Relaxed structures from a DFT study of the Si vacancy at the C core of the basal 30° Shockley partial in SiC (P63mc)

They can include metastable forms and reference structures, such as a clean host or a free molecule. Learned potentials proposed many of the starting structures, and made any amorphous part.

The defect in the dipole's cell (C448Si447, charge +1, net moment 1 μB), relaxed in r2SCAN:
895
Lattice="19.1785 -20.1684 -0.681 18.2296 20.1684 0.7312 0 0 12.3107" pbc="T T T"
Si 20.811 -2.198 0.133
C 15.342 -0.33 0.063
Si 11.771 0.23 0.084
C 17.278 -17.956 0.195
Si 20.849 -17.336 0.2
C 20.892 -5.352 0.244
Si 19.1 -4.727 0.229
C 19.042 -2.831 0.156
C 24.429 -2.799 0.187
Si 15.468 -2.218 0.184
Si 26.207 -2.136 0.199
C 15.557 -15.432 0.288
C 20.899 -15.445 0.254
Si 19.121 -14.809 0.263
C 19.146 -12.913 0.294
C 24.509 -12.934 0.322
Si 15.587 -12.283 0.326
Si 20.93 -12.29 0.295
C 15.591 -10.396 0.325
C 20.934 -10.399 0.306
Si 17.368 -9.768 0.304
Si 22.716 -9.764 0.328
C 17.356 -7.873 0.285
C 22.705 -7.862 0.321
Si 15.576 -7.253 0.3
Si 20.917 -7.243 0.286
C 15.548 -5.365 0.27
Si 13.769 -4.742 0.309
Si 24.471 -4.696 0.281
C 13.707 -2.846 0.262
C 13.808 -12.898 0.366
C 10.258 -10.381 0.427
C 26.29 -10.407 0.391
Si 12.036 -9.764 0.376
C 12.029 -7.875 0.357
Si 10.253 -7.267 0.415
Si 26.284 -7.212 0.397
C 10.246 -5.378 0.423
C 26.279 -5.3 0.362
Si 28.072 -9.769 0.458
C 28.067 -7.857 0.482
Si 8.48 -4.761 0.496
Si 29.895 -4.698 0.548
C 8.48 -2.847 0.541
Si 10.232 -2.264 0.457
C 31.673 -5.35 0.6
C 29.94 -2.8 0.607
Si 5.021 -2.215 0.643
C 3.239 -2.837 0.662
Si 31.755 -2.19 0.693
C 5.156 -0.323 0.72
C 31.883 -0.295 0.84
Si 8.708 0.241 0.758
Si 3.368 0.311 0.762
Si 35.428 0.323 0.84
Si 30.144 0.346 0.913
C 3.448 2.198 0.879
C 8.891 2.101 1.046
C 30.205 2.245 1.028
Si 7.061 2.78 0.964
Si 33.745 2.847 0.965
C 7.106 4.673 1.013
Si 5.312 5.332 0.975
Si 7.115 7.858 1.05
Si 28.482 2.974 1.144
Si 10.702 5.298 1.142
Si 32.021 5.378 1.072
C 10.692 7.208 1.135
C 28.493 4.831 1.165
Si 26.712 5.423 1.242
C 26.711 7.302 1.232
Si 12.474 7.854 1.213
Si 28.489 7.91 1.173
C 12.465 9.753 1.222
Si 24.928 10.404 1.227
C 24.931 12.29 1.22
C 24.997 2.254 1.317
C 12.495 4.67 1.263
C 23.182 4.755 1.323
Si 16.078 5.35 1.331
Si 21.405 5.374 1.344
C 16.052 7.245 1.287
C 21.385 7.267 1.311
Si 17.829 7.877 1.307
Si 23.156 7.899 1.285
C 17.818 9.766 1.295
C 23.152 9.78 1.266
Si 14.249 10.391 1.266
Si 19.597 10.4 1.294
C 14.253 12.291 1.286
C 19.604 12.294 1.3
Si 12.472 12.924 1.252
Si 17.828 12.916 1.31
Si 23.16 12.915 1.266
C 17.855 14.807 1.341
C 23.181 14.805 1.294
Si 16.082 15.44 1.341
Si 21.415 15.436 1.335
Si 25.07 0.354 1.437
C 14.331 2.186 1.427
C 19.699 2.216 1.427
Si 12.522 2.775 1.373
Si 17.913 2.837 1.426
Si 23.222 2.866 1.372
C 17.863 4.726 1.36
C 16.137 17.336 1.403
Si 17.927 17.965 1.418
C 23.337 -0.296 1.526
Si 19.794 0.321 1.529
C 18.014 19.86 1.496
C 18.037 -0.32 1.563
Si 14.436 0.299 1.589
C 19.944 -17.96 1.724
Si 18.175 -17.328 1.742
C 16.377 -2.841 1.724
C 21.724 -2.821 1.695
Si 18.139 -2.208 1.681
Si 23.497 -2.18 1.69
C 12.633 -0.365 1.686
C 18.223 -15.438 1.797
Si 16.451 -14.803 1.826
Si 21.797 -14.814 1.804
C 21.823 -12.917 1.833
Si 18.255 -12.288 1.837
C 18.26 -10.399 1.841
Si 20.039 -9.767 1.841
C 14.693 -7.875 1.848
C 20.028 -7.87 1.827
Si 18.245 -7.25 1.818
C 18.218 -5.361 1.78
C 23.579 -5.334 1.822
Si 16.434 -4.736 1.791
Si 21.779 -4.717 1.777
C 27.206 -2.72 1.819
Si 12.832 -2.244 1.818
C 16.474 -12.909 1.856
Si 12.926 -12.27 1.915
Si 23.61 -12.295 1.857
C 12.927 -10.39 1.906
C 23.612 -10.398 1.874
Si 14.703 -9.767 1.869
Si 25.395 -9.761 1.92
C 25.387 -7.849 1.925
Si 12.914 -7.263 1.886
Si 23.596 -7.23 1.865
C 12.892 -5.373 1.869
Si 27.19 -4.654 1.907
Si 9.365 -9.767 1.974
C 9.364 -7.885 1.959
Si 7.59 -7.27 2.018
Si 28.966 -7.223 2.039
C 7.598 -5.385 2.039
Si 11.115 -4.766 1.956
C 11.075 -2.842 1.989
C 28.975 -5.318 2.055
Si 5.833 -4.749 2.106
Si 7.639 -2.258 2.137
Si 29.052 -2.158 2.148
Si 32.582 -4.721 2.163
C 5.869 -2.856 2.168
C 32.635 -2.823 2.231
Si 2.357 -2.208 2.213
C 7.791 -0.369 2.241
Si 34.434 -2.199 2.269
C 2.448 -0.312 2.281
Si 0.683 0.319 2.312
Si 6.01 0.296 2.297
Si 27.634 0.552 2.35
C 34.527 -0.304 2.368
Si 32.766 0.332 2.405
Si 4.349 2.823 2.441
C 29.275 -0.291 2.458
C 6.134 2.175 2.463
C 32.85 2.222 2.499
C 4.402 4.712 2.497
Si 31.096 2.864 2.569
C 9.798 4.649 2.648
C 31.129 4.754 2.617
Si 8.007 5.311 2.578
C 8.011 7.219 2.595
C 27.62 2.371 2.707
Si 9.801 2.742 2.667
Si 29.373 5.422 2.696
C 29.378 7.301 2.704
Si 9.795 7.851 2.665
C 9.789 9.754 2.687
Si 25.852 2.92 2.826
C 25.828 4.794 2.799
Si 13.398 5.328 2.806
Si 24.055 5.399 2.846
C 13.375 7.228 2.766
C 24.045 7.285 2.822
Si 15.155 7.867 2.815
Si 20.495 7.886 2.847
Si 25.819 7.907 2.777
C 15.144 9.759 2.811
C 20.487 9.772 2.831
C 25.817 9.783 2.757
Si 11.571 10.394 2.752
Si 16.926 10.395 2.832
Si 22.263 10.405 2.809
C 11.57 12.3 2.777
C 16.932 12.292 2.844
C 22.269 12.295 2.808
Si 15.153 12.917 2.834
Si 20.496 12.917 2.838
C 11.612 2.133 2.913
C 22.353 2.231 2.93
C 15.191 4.713 2.87
C 20.526 4.737 2.894
Si 18.746 5.362 2.891
C 18.721 7.256 2.852
C 15.179 14.809 2.865
C 20.52 14.805 2.868
Si 18.751 15.438 2.888
C 18.803 17.332 2.945
C 26.051 -0.245 2.991
Si 22.44 0.336 3.045
C 17.033 2.207 2.976
Si 15.239 2.826 2.953
Si 20.574 2.848 2.952
C 15.39 -0.333 3.12
C 20.689 -0.31 3.089
Si 17.141 0.313 3.083
C 19.04 -2.831 3.236
Si 20.808 -2.198 3.212
C 17.278 -17.955 3.272
Si 20.841 -17.331 3.278
C 20.894 -15.441 3.332
Si 19.118 -14.807 3.341
C 15.561 -5.373 3.346
C 20.891 -5.352 3.323
Si 19.1 -4.727 3.308
C 13.743 -2.867 3.334
C 24.444 -2.786 3.263
Si 15.49 -2.221 3.256
Si 26.234 -2.116 3.282
Si 11.781 0.254 3.295
C 15.558 -15.431 3.365
C 13.809 -12.899 3.443
C 19.144 -12.912 3.372
C 24.503 -12.925 3.399
Si 15.588 -12.285 3.403
Si 20.928 -12.289 3.374
C 15.593 -10.4 3.401
C 20.933 -10.398 3.384
Si 17.37 -9.77 3.382
Si 22.715 -9.764 3.406
C 12.033 -7.888 3.435
C 17.361 -7.877 3.362
C 22.704 -7.863 3.399
Si 15.583 -7.26 3.378
Si 20.916 -7.243 3.365
C 26.281 -5.3 3.438
Si 13.784 -4.759 3.387
Si 24.477 -4.689 3.358
C 10.257 -10.383 3.505
C 26.29 -10.405 3.469
Si 12.038 -9.772 3.453
Si 28.072 -9.768 3.536
Si 10.253 -7.288 3.489
Si 26.285 -7.211 3.474
C 10.246 -5.416 3.496
C 28.067 -7.857 3.56
Si 8.474 -4.795 3.584
Si 29.894 -4.699 3.63
C 8.472 -2.921 3.641
Si 10.224 -2.322 3.616
C 31.673 -5.35 3.679
C 3.217 -2.845 3.739
C 29.937 -2.802 3.698
Si 4.989 -2.223 3.724
Si 31.75 -2.185 3.778
C 5.074 -0.328 3.798
Si 3.326 0.314 3.839
C 31.864 -0.291 3.936
Si 8.592 0.27 3.86
Si 35.43 0.323 3.916
Si 30.104 0.354 4.009
C 3.435 2.202 3.957
Si 7.041 2.806 4.045
Si 33.745 2.848 4.042
C 8.818 2.14 4.114
C 30.208 2.243 4.112
C 7.087 4.694 4.089
Si 5.303 5.344 4.053
Si 32.022 5.378 4.149
Si 7.113 7.861 4.128
C 10.214 -0.51 4.151
Si 28.476 2.93 4.231
C 28.488 4.806 4.246
Si 10.705 5.302 4.217
C 10.693 7.212 4.213
C 12.506 4.69 4.338
Si 26.714 5.417 4.32
C 26.711 7.298 4.31
Si 12.475 7.855 4.29
Si 28.488 7.91 4.251
C 12.466 9.754 4.299
C 23.15 9.779 4.342
Si 14.25 10.391 4.344
Si 24.927 10.401 4.303
C 24.93 12.285 4.294
Si 12.473 12.924 4.331
Si 23.157 12.908 4.344
C 24.996 2.263 4.391
Si 12.546 2.802 4.434
Si 23.222 2.867 4.448
C 17.863 4.726 4.438
C 23.181 4.755 4.4
Si 16.078 5.351 4.409
Si 21.404 5.374 4.421
C 16.052 7.246 4.365
C 21.384 7.266 4.388
Si 17.829 7.877 4.385
Si 23.155 7.898 4.362
C 17.819 9.766 4.373
Si 19.597 10.4 4.371
C 14.254 12.292 4.363
C 19.604 12.294 4.377
Si 17.828 12.916 4.387
C 17.854 14.806 4.418
C 23.172 14.791 4.371
Si 16.082 15.44 4.419
Si 21.407 15.43 4.412
Si 25.109 0.371 4.498
C 14.359 2.194 4.497
C 19.7 2.217 4.507
Si 17.915 2.837 4.505
C 16.137 17.335 4.479
Si 17.926 17.965 4.495
C 23.356 -0.287 4.587
Si 19.791 0.322 4.612
C 18.015 19.861 4.572
C 12.845 -0.366 4.731
C 18.033 -0.318 4.65
Si 14.535 0.302 4.655
C 19.941 -17.958 4.804
Si 18.173 -17.327 4.822
C 16.378 -2.839 4.809
C 21.727 -2.818 4.77
Si 18.139 -2.206 4.763
Si 23.501 -2.172 4.763
C 18.221 -15.437 4.876
Si 16.45 -14.803 4.906
Si 21.794 -14.811 4.882
C 16.473 -12.909 4.936
C 21.821 -12.914 4.912
Si 18.254 -12.288 4.916
Si 23.609 -12.294 4.936
C 18.26 -10.399 4.921
Si 14.708 -9.775 4.947
Si 20.039 -9.767 4.92
C 14.705 -7.89 4.926
C 20.028 -7.871 4.906
Si 18.245 -7.251 4.897
Si 23.597 -7.23 4.941
C 12.927 -5.416 4.945
C 18.219 -5.361 4.859
C 23.579 -5.334 4.897
Si 16.435 -4.735 4.871
Si 21.78 -4.715 4.854
C 27.197 -2.73 4.9
Si 12.872 -2.26 4.878
Si 12.926 -12.271 4.993
C 12.929 -10.392 4.986
C 23.612 -10.398 4.953
Si 25.395 -9.761 4.999
C 9.365 -7.889 5.043
C 25.388 -7.848 5.003
Si 12.931 -7.285 4.963
Si 11.155 -4.84 5.022
Si 27.187 -4.657 4.986
C 11.168 -3.01 5.025
Si 9.366 -9.77 5.054
Si 7.586 -7.285 5.098
Si 28.965 -7.225 5.117
C 7.585 -5.415 5.117
C 28.973 -5.321 5.134
Si 5.824 -4.763 5.182
Si 32.584 -4.722 5.241
C 5.839 -2.875 5.24
Si 7.596 -2.261 5.19
Si 29.023 -2.146 5.227
C 32.64 -2.826 5.307
Si 2.348 -2.209 5.294
Si 34.438 -2.199 5.346
C 7.608 -0.367 5.274
C 2.435 -0.313 5.371
C 34.536 -0.304 5.444
Si 0.676 0.319 5.396
Si 5.926 0.298 5.375
C 29.163 -0.26 5.519
Si 32.78 0.333 5.474
C 6.108 2.182 5.54
Si 4.339 2.831 5.521
C 32.854 2.223 5.577
Si 31.1 2.866 5.643
C 4.394 4.718 5.574
Si 9.807 2.74 5.715
C 9.8 4.648 5.721
C 31.131 4.756 5.694
Si 8.006 5.309 5.651
C 8.011 7.218 5.673
Si 9.794 7.847 5.744
C 27.592 2.375 5.78
Si 29.374 5.424 5.765
C 13.375 7.233 5.846
C 29.379 7.302 5.779
C 9.789 9.752 5.766
C 25.816 9.782 5.835
Si 11.571 10.392 5.83
C 10.245 -0.517 5.877
Si 25.837 2.93 5.901
C 25.823 4.801 5.879
Si 13.398 5.335 5.886
Si 24.052 5.402 5.924
C 18.721 7.256 5.931
C 24.042 7.287 5.899
Si 15.155 7.868 5.893
Si 20.494 7.885 5.925
Si 25.818 7.906 5.854
C 15.145 9.76 5.889
C 20.486 9.771 5.909
Si 16.927 10.396 5.91
Si 22.262 10.401 5.887
C 11.57 12.299 5.855
C 16.933 12.292 5.922
C 22.268 12.29 5.886
Si 15.154 12.916 5.912
Si 20.495 12.914 5.917
C 15.181 14.808 5.943
C 20.517 14.801 5.947
C 25.945 -0.283 6.047
C 11.643 2.158 5.958
C 22.356 2.231 6.009
Si 15.242 2.829 6.03
Si 20.576 2.848 6.031
C 15.19 4.716 5.951
C 20.527 4.737 5.972
Si 18.746 5.362 5.97
Si 18.749 15.436 5.967
C 18.797 17.331 6.025
Si 22.451 0.337 6.115
Si 27.589 0.556 6.143
C 17.035 2.209 6.057
C 15.393 -0.326 6.233
C 20.697 -0.309 6.167
Si 11.87 0.27 6.176
Si 17.142 0.315 6.183
C 19.043 -2.83 6.316
C 24.428 -2.799 6.342
Si 15.488 -2.214 6.346
Si 20.811 -2.197 6.29
C 17.277 -17.955 6.352
Si 20.843 -17.331 6.358
C 15.557 -15.431 6.445
C 20.895 -15.442 6.411
Si 19.119 -14.807 6.421
C 17.36 -7.876 6.442
Si 20.917 -7.243 6.443
C 15.558 -5.37 6.428
C 20.892 -5.352 6.4
Si 19.101 -4.726 6.387
Si 24.471 -4.695 6.437
C 13.737 -2.855 6.429
Si 26.206 -2.136 6.354
C 13.808 -12.899 6.523
C 19.145 -12.912 6.451
C 24.507 -12.932 6.476
Si 15.587 -12.285 6.484
Si 20.929 -12.29 6.453
C 15.593 -10.399 6.484
C 20.934 -10.398 6.463
C 26.29 -10.408 6.548
Si 12.038 -9.771 6.533
Si 17.37 -9.77 6.461
Si 22.715 -9.764 6.485
C 12.034 -7.888 6.513
C 22.705 -7.862 6.478
Si 15.581 -7.257 6.456
C 26.279 -5.3 6.518
Si 13.78 -4.75 6.467
Si 10.242 -2.319 6.485
C 10.258 -10.385 6.585
Si 28.072 -9.769 6.614
C 28.067 -7.857 6.638
Si 10.256 -7.286 6.575
Si 26.284 -7.212 6.553
C 10.253 -5.415 6.579
Si 8.481 -4.805 6.635
Si 29.895 -4.698 6.703
C 8.491 -2.943 6.657
Si 8.68 0.237 6.719
C 31.674 -5.35 6.756
C 3.213 -2.848 6.818
C 29.941 -2.8 6.763
Si 4.985 -2.229 6.8
Si 31.756 -2.19 6.849
C 5.059 -0.334 6.899
Si 3.321 0.312 6.934
C 31.884 -0.295 6.995
Si 35.428 0.323 6.999
C 3.436 2.201 7.039
Si 30.145 0.346 7.068
Si 7.064 2.776 7.108
Si 33.745 2.848 7.121
Si 5.311 5.333 7.128
C 8.859 2.09 7.171
C 30.205 2.245 7.183
C 7.098 4.674 7.163
Si 32.021 5.378 7.228
Si 7.115 7.857 7.206
Si 28.482 2.974 7.299
C 28.493 4.831 7.321
Si 10.696 5.285 7.298
C 10.688 7.201 7.295
Si 28.489 7.908 7.33
C 12.501 4.693 7.417
Si 26.711 5.423 7.397
C 16.052 7.247 7.445
C 26.71 7.302 7.388
Si 12.472 7.85 7.371
Si 23.154 7.897 7.441
C 12.465 9.75 7.378
C 23.15 9.778 7.422
Si 14.249 10.39 7.422
Si 19.597 10.4 7.45
Si 24.927 10.399 7.383
C 14.254 12.291 7.441
C 24.929 12.28 7.378
Si 12.473 12.924 7.408
Si 23.156 12.903 7.423
C 24.996 2.254 7.472
Si 12.54 2.808 7.498
Si 23.221 2.866 7.529
C 17.863 4.727 7.518
C 23.182 4.755 7.479
Si 16.077 5.352 7.488
Si 21.404 5.374 7.5
C 21.384 7.266 7.467
Si 17.829 7.877 7.463
C 17.819 9.766 7.451
C 19.605 12.293 7.457
Si 17.828 12.916 7.466
C 17.855 14.806 7.498
C 23.168 14.783 7.45
Si 16.082 15.439 7.498
Si 21.406 15.428 7.491
Si 25.07 0.354 7.593
C 14.344 2.198 7.574
C 19.7 2.217 7.586
Si 17.914 2.839 7.585
C 16.136 17.335 7.56
Si 17.926 17.965 7.577
C 18.04 -0.318 7.735
C 23.337 -0.296 7.683
Si 14.449 0.309 7.736
Si 19.796 0.322 7.693
C 18.013 19.86 7.658
Si 18.141 -2.206 7.844
Si 23.497 -2.18 7.846
C 12.669 -0.333 7.806
C 19.943 -17.96 7.883
Si 18.175 -17.328 7.9
C 18.218 -5.36 7.938
Si 16.434 -4.733 7.95
Si 21.779 -4.717 7.933
C 16.379 -2.838 7.891
C 21.724 -2.821 7.852
C 18.223 -15.439 7.954
Si 16.451 -14.803 7.984
Si 21.803 -14.819 7.959
C 16.474 -12.909 8.014
C 21.826 -12.92 7.989
Si 18.255 -12.288 7.994
Si 23.613 -12.301 8.014
C 18.26 -10.399 7.999
C 23.613 -10.402 8.031
Si 14.702 -9.765 8.025
Si 20.039 -9.767 7.998
C 14.691 -7.872 8.004
C 20.028 -7.87 7.984
Si 12.911 -7.256 8.038
Si 18.245 -7.25 7.975
Si 23.597 -7.231 8.021
C 12.887 -5.365 8.022
C 23.579 -5.334 7.978
C 27.206 -2.72 7.974
Si 12.817 -2.216 7.95
Si 12.925 -12.27 8.072
C 12.927 -10.39 8.066
Si 9.366 -9.767 8.134
Si 25.395 -9.762 8.076
C 9.364 -7.886 8.123
C 25.387 -7.85 8.081
Si 11.109 -4.737 8.098
Si 27.19 -4.654 8.063
C 11.056 -2.806 8.105
C 7.69 -0.494 8.091
Si 7.588 -7.276 8.177
Si 28.965 -7.224 8.194
C 7.594 -5.4 8.193
C 28.975 -5.318 8.211
Si 7.626 -2.317 8.204
Si 5.825 -4.767 8.254
Si 32.582 -4.721 8.319
C 5.85 -2.888 8.306
Si 29.052 -2.157 8.303
C 32.635 -2.824 8.387
Si 2.356 -2.21 8.375
Si 34.434 -2.199 8.426
Si 6.035 0.278 8.425
C 2.443 -0.315 8.463
C 34.527 -0.304 8.526
Si 0.682 0.318 8.482
Si 27.635 0.551 8.505
C 29.275 -0.291 8.613
Si 32.766 0.332 8.561
C 6.154 2.156 8.616
Si 4.364 2.812 8.595
C 32.85 2.222 8.655
Si 31.096 2.864 8.725
C 4.409 4.703 8.651
Si 8.009 5.294 8.726
Si 9.796 2.676 8.8
C 9.787 4.609 8.809
C 31.129 4.754 8.773
C 8.011 7.209 8.75
Si 9.793 7.845 8.82
C 9.788 9.75 8.843
C 27.621 2.371 8.862
Si 29.373 5.422 8.852
C 13.374 7.227 8.926
C 29.378 7.301 8.861
Si 25.819 7.907 8.934
C 25.817 9.783 8.915
Si 11.57 10.391 8.907
C 11.57 12.299 8.932
C 11.631 2.179 9.032
Si 25.852 2.92 8.982
C 15.187 4.713 9.03
C 25.829 4.794 8.955
Si 13.394 5.328 8.965
Si 18.745 5.362 9.048
Si 24.055 5.399 9.001
C 18.721 7.256 9.009
C 24.045 7.285 8.977
Si 15.155 7.866 8.972
Si 20.494 7.885 9.003
C 15.144 9.758 8.967
C 20.487 9.772 8.987
Si 16.926 10.395 8.987
Si 22.263 10.403 8.967
C 16.933 12.292 9
C 22.27 12.293 8.969
Si 15.153 12.916 8.99
Si 20.496 12.915 8.997
C 15.18 14.809 9.021
C 20.52 14.803 9.029
Si 18.751 15.437 9.046
C 26.052 -0.246 9.146
C 17.025 2.207 9.135
C 22.352 2.231 9.087
Si 15.232 2.826 9.107
Si 20.573 2.849 9.11
C 20.526 4.737 9.051
C 18.802 17.331 9.106
C 20.69 -0.31 9.249
Si 22.44 0.336 9.203
C 15.356 -0.327 9.292
Si 11.716 0.321 9.302
Si 17.123 0.314 9.25
C 17.278 -17.955 9.429
Si 20.851 -17.337 9.433
C 19.041 -2.831 9.395
C 24.445 -2.786 9.419
Si 15.471 -2.216 9.414
Si 20.809 -2.197 9.37
Si 26.235 -2.116 9.438
C 15.558 -15.431 9.522
C 20.9 -15.447 9.488
Si 19.122 -14.81 9.497
C 19.147 -12.914 9.528
Si 20.931 -12.292 9.529
C 20.934 -10.4 9.54
Si 17.368 -9.768 9.538
C 17.356 -7.873 9.519
Si 15.576 -7.252 9.532
Si 20.916 -7.244 9.521
C 15.549 -5.364 9.503
C 20.891 -5.352 9.479
Si 13.769 -4.739 9.538
Si 19.1 -4.726 9.465
Si 24.477 -4.689 9.514
C 13.712 -2.847 9.488
C 13.809 -12.898 9.6
C 24.512 -12.942 9.554
Si 15.587 -12.283 9.56
C 15.591 -10.395 9.559
C 26.29 -10.409 9.624
Si 12.036 -9.763 9.61
Si 22.716 -9.766 9.562
C 12.029 -7.874 9.59
C 22.704 -7.864 9.555
Si 10.254 -7.263 9.645
Si 26.285 -7.212 9.629
C 26.281 -5.3 9.594
C 10.257 -10.38 9.663
Si 28.072 -9.77 9.691
C 28.067 -7.858 9.715
C 10.244 -5.375 9.652
Si 8.47 -4.775 9.725
Si 10.149 -2.198 9.686
C 31.673 -5.35 9.834
Si 29.893 -4.699 9.785
C 8.453 -2.897 9.757
C 9.998 -0.305 9.8
C 3.237 -2.84 9.897
C 29.937 -2.802 9.853
Si 5.02 -2.224 9.871
Si 31.75 -2.185 9.934
C 5.151 -0.331 9.966
Si 3.369 0.308 10.004
C 31.863 -0.291 10.092
Si 35.43 0.323 10.076
C 3.452 2.195 10.114
Si 30.104 0.354 10.164
Si 7.085 2.742 10.194
Si 33.745 2.848 10.198
C 7.117 4.649 10.243
Si 5.321 5.32 10.206
C 8.894 1.987 10.322
C 30.207 2.243 10.268
Si 32.022 5.378 10.305
Si 7.116 7.854 10.282
C 8.963 0.425 10.396
Si 28.476 2.93 10.386
C 28.488 4.807 10.402
Si 10.698 5.288 10.367
C 10.69 7.202 10.367
Si 12.473 7.851 10.448
Si 28.489 7.912 10.408
C 24.997 2.264 10.546
C 12.496 4.679 10.502
Si 26.714 5.418 10.475
C 16.051 7.245 10.522
C 21.385 7.267 10.544
C 26.711 7.3 10.466
Si 17.828 7.877 10.541
Si 23.155 7.899 10.518
C 12.464 9.75 10.456
C 17.818 9.766 10.528
C 23.152 9.78 10.5
Si 14.249 10.39 10.499
Si 19.597 10.4 10.528
Si 24.928 10.404 10.462
C 14.253 12.29 10.519
C 19.604 12.294 10.535
C 24.932 12.289 10.457
Si 12.472 12.923 10.486
Si 17.828 12.916 10.544
Si 23.159 12.91 10.505
C 23.18 14.796 10.536
Si 12.528 2.789 10.582
Si 23.223 2.867 10.603
C 17.861 4.725 10.595
C 23.182 4.756 10.556
Si 16.075 5.349 10.566
Si 21.405 5.375 10.577
C 17.855 14.806 10.576
Si 16.083 15.439 10.575
Si 21.415 15.433 10.57
C 16.138 17.335 10.637
C 23.358 -0.288 10.743
Si 25.11 0.371 10.654
C 14.333 2.189 10.655
C 19.695 2.216 10.664
Si 17.909 2.837 10.663
Si 17.928 17.965 10.654
C 18.014 19.86 10.736
C 18.022 -0.319 10.808
Si 14.447 0.301 10.811
Si 19.785 0.321 10.769
C 21.729 -2.818 10.926
Si 18.132 -2.207 10.918
Si 23.503 -2.173 10.918
C 12.672 -0.355 10.865
C 19.948 -17.961 10.958
Si 18.177 -17.33 10.976
C 18.224 -15.44 11.031
Si 21.802 -14.817 11.036
C 18.214 -5.359 11.014
Si 16.428 -4.732 11.026
Si 21.781 -4.715 11.009
C 16.366 -2.836 10.963
Si 12.825 -2.234 11.021
Si 16.452 -14.803 11.06
C 16.474 -12.908 11.09
C 21.826 -12.919 11.067
Si 12.926 -12.268 11.148
Si 18.255 -12.288 11.071
Si 23.614 -12.301 11.09
C 12.926 -10.386 11.141
C 18.259 -10.399 11.076
C 23.614 -10.403 11.107
Si 14.702 -9.764 11.102
Si 20.039 -9.767 11.075
C 14.69 -7.872 11.081
C 20.026 -7.87 11.06
Si 12.913 -7.256 11.117
Si 18.242 -7.249 11.051
Si 23.597 -7.231 11.096
C 12.89 -5.367 11.099
C 23.58 -5.335 11.052
Si 27.188 -4.657 11.141
C 27.197 -2.73 11.055
Si 9.367 -9.761 11.209
Si 25.396 -9.762 11.153
C 9.367 -7.874 11.196
C 25.388 -7.85 11.158
Si 11.114 -4.754 11.18
C 11.071 -2.844 11.188
Si 7.59 -7.266 11.256
Si 28.965 -7.225 11.272
C 7.601 -5.383 11.278
C 28.973 -5.322 11.289
Si 5.845 -4.736 11.337
Si 7.67 -2.2 11.305
Si 32.584 -4.722 11.396
C 5.894 -2.829 11.395
Si 2.365 -2.208 11.449
Si 29.023 -2.146 11.382
C 7.939 -0.256 11.377
C 32.639 -2.826 11.462
Si 34.437 -2.199 11.502
C 2.462 -0.313 11.527
Si 6.072 0.317 11.505
C 34.533 -0.304 11.599
Si 0.69 0.318 11.552
Si 32.778 0.333 11.63
C 29.163 -0.26 11.674
C 6.142 2.181 11.697
C 32.853 2.223 11.732
Si 4.357 2.822 11.672
C 4.407 4.708 11.729
Si 31.1 2.866 11.798
C 31.13 4.756 11.849
Si 8.01 5.301 11.804
C 8.011 7.212 11.828
C 27.592 2.375 11.936
Si 9.811 2.748 11.89
C 9.8 4.644 11.881
Si 29.374 5.425 11.921
C 29.379 7.303 11.935
Si 9.794 7.846 11.896
C 9.788 9.751 11.92
C 25.823 4.801 12.034
Si 13.393 5.325 12.044
C 13.373 7.225 12.003
Si 15.154 7.866 12.049
Si 25.82 7.909 12.01
C 15.143 9.758 12.044
C 25.819 9.787 11.992
Si 11.57 10.392 11.985
Si 22.263 10.404 12.044
C 11.569 12.299 12.01
C 22.269 12.294 12.045
C 11.604 2.116 12.134
Si 25.837 2.931 12.056
C 15.185 4.71 12.107
C 20.527 4.737 12.127
Si 18.746 5.362 12.124
Si 24.052 5.403 12.079
C 18.722 7.256 12.085
C 24.044 7.288 12.055
Si 20.495 7.886 12.081
C 20.487 9.772 12.064
Si 16.926 10.395 12.065
C 16.932 12.291 12.078
Si 15.153 12.916 12.067
Si 20.496 12.917 12.073
C 15.18 14.808 12.098
C 20.522 14.806 12.104
Si 18.753 15.438 12.123
C 25.946 -0.283 12.203
C 17.021 2.206 12.213
C 22.356 2.231 12.163
Si 15.226 2.822 12.189
Si 20.575 2.848 12.185
C 18.808 17.334 12.181
C 20.697 -0.31 12.319
Si 17.116 0.312 12.329
Si 22.451 0.337 12.269
Si 27.589 0.556 12.298
